Relaxed crystal structures

Fe10GaB3 (Fm-3m), relaxed in r2SCAN:
{"group": "Fm-3m", "cell": {"a": 10.628}, "sites": [["Fe", "32f", 0.3849, 0.3849, 0.3849], ["Fe", "48h", 0, 0.169, 0.169], ["Ga", "8c", 0.25, 0.25, 0.25], ["B", "24e", 0.2742, 0, 0]]}

Fe5Ga2Si (P4/mmm), relaxed in r2SCAN:
{"group": "P4/mmm", "cell": {"a": 4.257, "c": 5.34}, "sites": [["Fe", "1a", 0, 0, 0], ["Fe", "4i", 0, 0.5, 0.2634], ["Ga", "1b", 0, 0, 0.5], ["Ga", "1c", 0.5, 0.5, 0], ["Si", "1d", 0.5, 0.5, 0.5]]}

Ta4FeGa (P4/mcc), relaxed in r2SCAN:
{"group": "P4/mcc", "cell": {"a": 6.27, "c": 4.989}, "sites": [["Ta", "8m", 0.1474, 0.3315, 0], ["Fe", "2a", 0, 0, 0.25], ["Ga", "2c", 0.5, 0.5, 0.25]]}
